Relaxed structures from a DFT study of interstitial Cr in Ta2O5 (C2/c)

They can include metastable forms and reference structures, such as a clean host or a free molecule. Learned potentials proposed many of the starting structures, and made any amorphous part.

A periodic cell (CrO50Ta20, charge +2, net moment 2 μB), relaxed in HSE06:
71
Lattice="6.4114 -7.3006 0.0282 -7.7548 -2.4335 5.341 -5.068 -7.3006 -5.3974" pbc="T T T"
Ta -0.782 -13.423 -4.078
Ta -3.619 -10.93 -3.973
O -5.395 -6.801 -4.021
Ta -3.597 -6.231 -3.902
O -1.794 -14.961 -3.364
O -1.771 -10.076 -3.37
O 2.045 -11.807 -2.95
O -4.266 -9.449 -2.843
O -7.199 -10.027 -2.596
O -0.792 -7.557 -2.579
O -0.797 -12.444 -2.532
O -3.277 -11.82 -2.044
O 3.117 -9.378 -1.97
O -3.303 -6.931 -2.021
Ta -7.842 -8.553 -1.481
Ta -4.169 -13.389 -1.36
Ta -1.438 -10.925 -1.428
O -6.082 -7.844 -1.363
Ta -1.409 -6.049 -1.446
O -6.032 -12.743 -1.33
Ta 2.128 -10.941 -1.25
O 0.345 -10.271 -1.319
Ta -4.301 -8.519 -1.26
O 0.348 -5.364 -1.318
Ta 2.129 -6.038 -1.197
O -2.475 -14.279 -0.697
O -8.869 -11.828 -0.726
O -2.453 -9.377 -0.694
O 3.973 -6.941 -0.65
O -2.46 -4.526 -0.718
O -4.953 -10.01 -0.16
O -4.949 -5.164 -0.201
O -5.007 -14.883 -0.11
O 1.47 -7.564 -0.121
O 1.464 -2.708 -0.146
O -1.587 -11.905 0.125
O -7.868 -9.488 0.101
O -1.451 -7.014 0.12
O -1.453 -2.176 0.144
O -7.805 -14.316 0.187
Cr -6.082 -13.414 0.565
O -10.366 -10.106 0.632
O -3.963 -2.8 0.626
O -4.151 -12.568 0.71
O -3.964 -7.646 0.659
O 2.487 -5.196 0.701
Ta -8.528 -10.964 1.215
Ta -2.073 -8.489 1.23
Ta -8.541 -6.109 1.239
Ta -2.095 -3.692 1.237
O -6.722 -11.699 1.312
O -0.334 -9.234 1.325
O -6.775 -6.77 1.313
Ta 1.453 -8.567 1.408
Ta -4.977 -6.107 1.374
O -0.326 -4.355 1.36
Ta -4.893 -10.81 1.483
O -3.131 -10.062 1.994
O -9.569 -7.652 1.978
O -3.143 -5.216 1.977
O -5.689 -9.431 2.546
O 0.764 -7.064 2.522
O -5.641 -4.608 2.491
O -2.117 -7.567 2.809
O -8.571 -5.121 2.774
O -4.628 -6.961 3.347
O -4.631 -2.108 3.339
Ta -2.815 -6.054 3.889
Ta -2.779 -10.94 3.97
O -1.003 -10.265 4.035
Ta -5.64 -3.655 4.041

A periodic cell (CrO50Ta20, charge +1, net moment 1 μB), relaxed in HSE06:
71
Lattice="6.4114 -7.3006 0.0282 -7.7548 -2.4335 5.341 -5.068 -7.3006 -5.3974" pbc="T T T"
Ta -0.78 -13.393 -4.105
Ta -3.616 -10.939 -3.977
O -5.407 -6.793 -4.017
Ta -3.615 -6.202 -3.907
O -1.788 -14.948 -3.366
O -1.793 -10.077 -3.369
O 2.064 -11.784 -2.944
O -4.277 -9.461 -2.84
O -7.192 -10.018 -2.609
O -0.822 -7.558 -2.576
O -0.788 -12.437 -2.537
O -3.271 -11.823 -2.041
O 3.117 -9.394 -1.985
O -3.318 -6.937 -2.02
Ta -7.834 -8.543 -1.49
Ta -1.441 -10.938 -1.425
O -6.074 -7.848 -1.354
Ta -1.423 -6.071 -1.432
Ta -4.17 -13.389 -1.325
O -6.026 -12.695 -1.327
O 0.341 -10.271 -1.304
Ta -4.298 -8.541 -1.253
O 0.334 -5.38 -1.324
Ta 2.119 -10.941 -1.226
Ta 2.125 -6.055 -1.241
O -2.447 -14.29 -0.708
O -8.892 -11.823 -0.737
O -2.457 -9.389 -0.688
O 3.978 -6.93 -0.653
O -2.465 -4.528 -0.714
O -4.965 -10.034 -0.171
O -4.943 -5.171 -0.197
O -5.005 -14.89 -0.118
O 1.474 -7.556 -0.118
O 1.454 -2.701 -0.144
O -1.544 -11.916 0.126
O -7.883 -9.491 0.088
O -1.47 -7.035 0.123
O -1.465 -2.172 0.117
O -7.764 -14.284 0.199
Cr -5.989 -13.309 0.593
O -10.401 -10.095 0.623
O -3.967 -2.791 0.628
O -4.034 -12.609 0.696
O -3.962 -7.657 0.666
O 2.495 -5.183 0.696
Ta -8.572 -10.954 1.207
Ta -8.526 -6.123 1.246
Ta -2.091 -3.681 1.225
O -0.336 -9.223 1.332
Ta -2.099 -8.527 1.259
O -6.747 -6.788 1.309
O -6.811 -11.689 1.378
Ta -4.95 -10.914 1.442
Ta 1.447 -8.54 1.42
Ta -4.962 -6.117 1.388
O -0.328 -4.355 1.35
O -3.126 -10.069 1.999
O -9.565 -7.654 1.974
O -3.136 -5.202 1.975
O -5.672 -9.445 2.549
O 0.759 -7.067 2.537
O -5.647 -4.607 2.487
O -2.118 -7.554 2.818
O -8.546 -5.136 2.78
O -4.625 -6.948 3.35
O -4.63 -2.113 3.334
Ta -2.791 -10.93 3.935
Ta -2.795 -6.042 3.899
O -1.016 -10.26 4.019
Ta -5.65 -3.65 4.035

A periodic cell (CrO50Ta20, net moment 2 μB), relaxed in HSE06:
71
Lattice="6.4114 -7.3006 0.0282 -7.7548 -2.4335 5.341 -5.068 -7.3006 -5.3974" pbc="T T T"
Ta -0.785 -13.392 -4.141
Ta -3.612 -10.953 -3.979
O -5.404 -6.79 -4.033
Ta -3.611 -6.215 -3.885
O -1.796 -14.955 -3.366
O -1.791 -10.075 -3.392
O 2.068 -11.824 -2.866
O -4.272 -9.46 -2.848
O -0.779 -12.419 -2.574
O -7.188 -10.013 -2.596
O -0.837 -7.55 -2.574
O -3.254 -11.812 -2.034
O 3.141 -9.401 -1.996
O -3.319 -6.945 -2.011
Ta -7.844 -8.526 -1.481
Ta -1.418 -10.952 -1.43
O -6.071 -7.845 -1.365
Ta -1.43 -6.054 -1.434
Ta -4.202 -13.346 -1.285
O -6.034 -12.717 -1.255
O 0.356 -10.233 -1.333
O 0.329 -5.375 -1.336
Ta 2.117 -10.918 -1.192
Ta -4.308 -8.564 -1.247
Ta 2.116 -6.073 -1.249
O -2.443 -14.292 -0.709
O -8.898 -11.817 -0.738
O -2.446 -9.4 -0.686
O 3.947 -6.983 -0.662
O -2.454 -4.518 -0.704
O -4.966 -10.056 -0.193
O -4.951 -5.153 -0.194
O 1.444 -7.56 -0.113
O 1.448 -2.71 -0.149
O -4.999 -14.825 -0.039
O -7.913 -14.374 0.088
O -1.402 -11.914 0.11
O -7.887 -9.482 0.089
O -1.464 -7.034 0.118
O -1.444 -2.181 0.121
O -3.822 -12.529 0.625
O -10.411 -10.088 0.611
O -3.954 -2.775 0.645
Cr -6.149 -13.347 0.733
O -3.966 -7.667 0.653
O 2.436 -5.212 0.706
Ta -8.579 -10.949 1.208
Ta -2.084 -8.537 1.236
Ta -8.541 -6.104 1.229
Ta -2.087 -3.678 1.243
O -0.324 -9.226 1.347
O -6.745 -6.805 1.264
O -6.823 -11.631 1.393
Ta 1.454 -8.514 1.445
Ta -4.985 -6.138 1.37
O -0.325 -4.367 1.368
Ta -4.914 -10.915 1.451
O -3.159 -5.191 1.93
O -3.101 -10.057 2.008
O -9.565 -7.645 1.986
O -5.67 -9.458 2.542
O -5.65 -4.622 2.488
O 0.768 -7.068 2.586
O -2.108 -7.536 2.783
O -8.518 -5.134 2.782
O -4.658 -6.96 3.319
O -4.625 -2.122 3.342
Ta -2.837 -6.045 3.832
Ta -2.774 -10.942 3.934
O -1.005 -10.248 4.03
Ta -5.644 -3.663 4.034

A periodic cell (CrO50Ta20, charge +2, net moment 2 μB), relaxed in DD-RSH-CAM:
71
Lattice="6.4114 -7.3006 0.0282 -7.7548 -2.4335 5.341 -5.068 -7.3006 -5.3974" pbc="T T T"
Ta -0.763 -13.385 -4.112
Ta -3.617 -10.917 -3.971
O -5.39 -6.784 -4.016
Ta -3.585 -6.264 -3.891
O -1.791 -14.929 -3.355
O -1.772 -10.068 -3.358
O 2.065 -11.816 -2.915
O -4.253 -9.461 -2.83
O -7.214 -10.007 -2.619
O -0.811 -7.545 -2.613
O -0.806 -12.435 -2.548
O -3.28 -11.842 -2.064
O 3.113 -9.381 -1.972
O -3.306 -6.94 -2.026
Ta -7.848 -8.551 -1.497
Ta -1.417 -6.045 -1.465
Ta -4.167 -13.398 -1.367
Ta -1.443 -10.939 -1.445
O -6.085 -7.871 -1.366
O 0.339 -10.301 -1.314
O 0.339 -5.387 -1.317
O -6.001 -12.816 -1.183
Ta 2.126 -10.933 -1.22
Ta -4.309 -8.531 -1.249
Ta 2.12 -6.036 -1.194
O -2.502 -14.293 -0.681
O -8.891 -11.836 -0.719
O -2.459 -9.394 -0.691
O -2.456 -4.533 -0.716
O 3.99 -6.929 -0.649
O -4.952 -5.157 -0.201
O -4.953 -9.994 -0.14
O 1.494 -7.551 -0.095
O 1.46 -2.697 -0.135
O -4.989 -14.856 -0.039
O -1.634 -11.92 0.099
O -7.874 -9.508 0.07
O -1.458 -7.03 0.089
O -1.463 -2.189 0.12
O -7.731 -14.272 0.233
O -10.365 -10.106 0.618
O -3.959 -7.641 0.634
O -3.958 -2.789 0.618
Cr -6.054 -13.421 0.69
O -4.194 -12.558 0.718
O 2.506 -5.17 0.669
Ta -8.518 -10.969 1.201
Ta -2.061 -8.484 1.196
Ta -8.531 -6.108 1.236
Ta -2.084 -3.69 1.234
O -6.723 -11.704 1.332
O -0.318 -9.201 1.315
O -6.781 -6.735 1.296
Ta 1.472 -8.56 1.418
Ta -4.956 -6.103 1.37
O -0.317 -4.34 1.367
Ta -4.88 -10.79 1.502
O -3.175 -5.189 1.905
O -3.135 -10.051 1.997
O -9.565 -7.649 1.99
O 0.759 -7.07 2.538
O -5.631 -4.621 2.502
O -5.702 -9.456 2.566
O -2.131 -7.549 2.761
O -8.586 -5.106 2.752
O -4.677 -6.991 3.31
O -4.628 -2.114 3.323
Ta -2.857 -6.065 3.825
Ta -2.773 -10.938 3.966
O -0.999 -10.295 4.033
Ta -5.628 -3.672 4.041

A periodic cell (CrO50Ta20, charge +1, net moment 1 μB), relaxed in DD-RSH-CAM:
71
Lattice="6.4114 -7.3006 0.0282 -7.7548 -2.4335 5.341 -5.068 -7.3006 -5.3974" pbc="T T T"
Ta -0.769 -13.377 -4.11
Ta -3.616 -10.927 -3.978
O -5.397 -6.776 -4.008
Ta -3.593 -6.256 -3.886
O -1.775 -14.925 -3.358
O -1.789 -10.062 -3.359
O 2.072 -11.808 -2.918
O -4.257 -9.464 -2.835
O -7.212 -10.008 -2.627
O -0.814 -7.545 -2.606
O -0.797 -12.423 -2.548
O -3.272 -11.835 -2.059
O 3.11 -9.386 -1.98
O -3.312 -6.949 -2.024
Ta -7.839 -8.553 -1.496
Ta -1.441 -10.933 -1.434
O -6.078 -7.876 -1.36
Ta -1.415 -6.064 -1.445
Ta -4.148 -13.393 -1.345
O 0.343 -10.298 -1.305
O 0.327 -5.385 -1.315
O -5.991 -12.791 -1.195
Ta 2.126 -10.936 -1.212
Ta -4.308 -8.557 -1.243
Ta 2.124 -6.042 -1.222
O -2.476 -14.311 -0.697
O -8.897 -11.826 -0.723
O -2.45 -9.391 -0.693
O -2.465 -4.531 -0.718
O 3.988 -6.922 -0.637
O -4.942 -10.033 -0.177
O -4.95 -5.16 -0.196
O -5 -14.879 -0.055
O 1.492 -7.539 -0.091
O 1.462 -2.697 -0.138
O -1.604 -11.917 0.102
O -7.876 -9.509 0.069
O -1.475 -7.035 0.097
O -1.477 -2.183 0.101
O -7.72 -14.262 0.224
O -10.383 -10.104 0.611
O -3.964 -7.651 0.649
O -3.962 -2.785 0.615
Cr -6.026 -13.397 0.683
O -4.101 -12.636 0.673
O 2.515 -5.157 0.692
Ta -8.539 -10.97 1.201
Ta -2.094 -8.511 1.239
Ta -8.558 -6.106 1.24
Ta -2.09 -3.682 1.22
O -6.798 -11.739 1.344
O -0.323 -9.194 1.318
O -6.78 -6.736 1.286
Ta 1.453 -8.544 1.421
Ta -4.973 -6.112 1.376
O -0.322 -4.334 1.356
Ta -4.924 -10.851 1.475
O -3.174 -5.181 1.913
O -3.111 -10.018 2.028
O -9.571 -7.652 1.983
O 0.774 -7.077 2.545
O -5.639 -4.617 2.499
O -5.661 -9.426 2.578
O -2.109 -7.523 2.775
O -8.583 -5.111 2.757
O -4.663 -6.959 3.315
O -4.626 -2.12 3.322
Ta -2.845 -6.045 3.835
Ta -2.789 -10.92 3.941
O -1.007 -10.291 4.03
Ta -5.638 -3.664 4.038

A periodic cell (CrO50Ta20, net moment 2 μB), relaxed in DD-RSH-CAM:
71
Lattice="6.4114 -7.3006 0.0282 -7.7548 -2.4335 5.341 -5.068 -7.3006 -5.3974" pbc="T T T"
Ta -0.772 -13.376 -4.12
Ta -3.619 -10.923 -3.972
O -5.411 -6.8 -4.013
Ta -3.623 -6.22 -3.871
O -1.784 -14.933 -3.359
O -1.805 -10.062 -3.364
O 2.095 -11.849 -2.938
O -4.266 -9.464 -2.828
O -0.815 -12.442 -2.553
O -7.197 -10.012 -2.622
O -0.801 -7.551 -2.604
O -3.298 -11.847 -2.066
O 3.142 -9.36 -1.977
O -3.302 -6.958 -2.021
Ta -7.832 -8.559 -1.512
Ta -4.153 -13.408 -1.354
Ta -1.446 -10.929 -1.448
O -6.081 -7.867 -1.356
Ta -1.426 -6.056 -1.45
O 0.297 -10.306 -1.342
O 0.33 -5.386 -1.318
O -5.987 -12.791 -1.182
Ta 2.125 -10.898 -1.186
Ta -4.304 -8.554 -1.234
Ta 2.119 -6.041 -1.227
O -2.481 -14.313 -0.706
O -8.897 -11.836 -0.725
O -2.469 -9.381 -0.686
O -2.421 -4.538 -0.711
O 3.992 -6.92 -0.641
O -4.945 -10.028 -0.168
O -4.957 -5.132 -0.171
O -5.004 -14.887 -0.068
O 1.496 -7.543 -0.1
O 1.451 -2.694 -0.133
O -1.605 -11.926 0.098
O -7.879 -9.511 0.06
O -1.468 -7.041 0.092
O -1.462 -2.182 0.097
O -7.714 -14.264 0.233
O -10.379 -10.099 0.62
O -3.969 -7.641 0.645
Cr -6.013 -13.392 0.698
O -4.103 -12.641 0.685
O 2.509 -5.157 0.686
O -3.919 -2.766 0.681
Ta -8.552 -10.956 1.199
Ta -2.09 -8.517 1.225
Ta -8.558 -6.101 1.228
Ta -2.097 -3.69 1.209
O -6.802 -11.729 1.336
O -0.328 -9.208 1.315
O -6.779 -6.737 1.287
Ta 1.456 -8.56 1.407
Ta -4.976 -6.101 1.378
O -0.32 -4.336 1.364
Ta -4.926 -10.861 1.481
O -3.168 -5.185 1.914
O -3.106 -10.016 2.019
O -9.55 -7.656 1.979
O 0.767 -7.076 2.531
O -5.635 -4.614 2.519
O -5.665 -9.428 2.576
O -2.111 -7.523 2.768
O -8.567 -5.109 2.754
O -4.664 -6.961 3.32
O -4.633 -2.113 3.327
Ta -2.843 -6.056 3.836
Ta -2.788 -10.924 3.935
O -1.001 -10.283 4.028
Ta -5.636 -3.651 4.057

A periodic cell (CrO50Ta20, charge +5, atomic moments summing to 0.9 μB), relaxed in r2SCAN:
71
Lattice="6.4114 -7.3006 0.0282 -7.7548 -2.4335 5.341 -5.068 -7.3006 -5.3974" pbc="T T T"
Ta -0.661 -13.371 -4.065
O -5.334 -6.803 -4.009
Ta -3.57 -6.094 -3.973
Ta -3.76 -10.884 -3.883
O -1.764 -14.932 -3.355
O -1.805 -10.098 -3.324
O 2.309 -11.898 -2.795
O -4.34 -9.41 -2.817
O -0.677 -7.508 -2.687
O -0.756 -12.435 -2.505
O -7.207 -10.038 -2.454
O -3.295 -11.814 -1.993
O 3.045 -9.306 -1.978
O -3.199 -6.975 -1.982
Ta -7.893 -8.406 -1.585
O 0.331 -5.498 -1.552
O -6.084 -12.681 -1.372
Ta -1.46 -10.927 -1.403
O 0.317 -10.222 -1.387
Ta -4.317 -13.396 -1.345
O -6.114 -7.778 -1.349
Ta -1.595 -6.058 -1.28
Ta 2.068 -10.907 -1.231
Ta -4.343 -8.485 -1.197
Ta 2.184 -5.973 -0.953
O -8.835 -11.789 -0.754
O -2.463 -14.231 -0.69
O -2.473 -9.4 -0.668
O 3.907 -6.914 -0.641
O -2.457 -4.502 -0.627
O -4.935 -14.876 -0.164
O 1.414 -7.602 -0.178
O -4.985 -5.143 -0.166
O -4.985 -10.004 -0.133
O 1.465 -2.672 -0.089
O -7.904 -14.301 0.151
O -1.351 -11.856 0.206
O -1.414 -7.047 0.222
O -1.497 -2.118 0.212
O -7.748 -9.296 0.322
O -10.287 -10.076 0.618
O -3.963 -12.541 0.662
O -3.959 -7.635 0.683
O -3.978 -2.796 0.675
O 2.385 -5.189 0.756
Ta -8.606 -11.199 1.088
Ta -8.557 -5.961 1.192
O -6.771 -11.649 1.321
O -0.375 -9.3 1.341
Ta -2.149 -8.583 1.278
O -6.804 -6.939 1.325
O -0.394 -4.376 1.319
Ta -2.161 -3.615 1.319
Ta -4.942 -11.06 1.388
Ta 1.364 -8.567 1.415
Ta -4.955 -6.049 1.434
Cr -7.369 -8.669 1.94
O -3.264 -10.057 2.031
O -9.28 -7.717 1.953
O -3.177 -5.228 2.007
O -5.856 -9.277 2.365
O 0.757 -7.036 2.487
O -5.719 -4.628 2.533
O -8.605 -5.123 2.83
O -2.113 -7.62 2.859
O -4.655 -6.984 3.366
O -4.641 -2.079 3.353
Ta -2.758 -6.128 3.898
Ta -2.835 -10.947 3.981
O -1.066 -10.21 4.033
Ta -5.721 -3.601 4.08
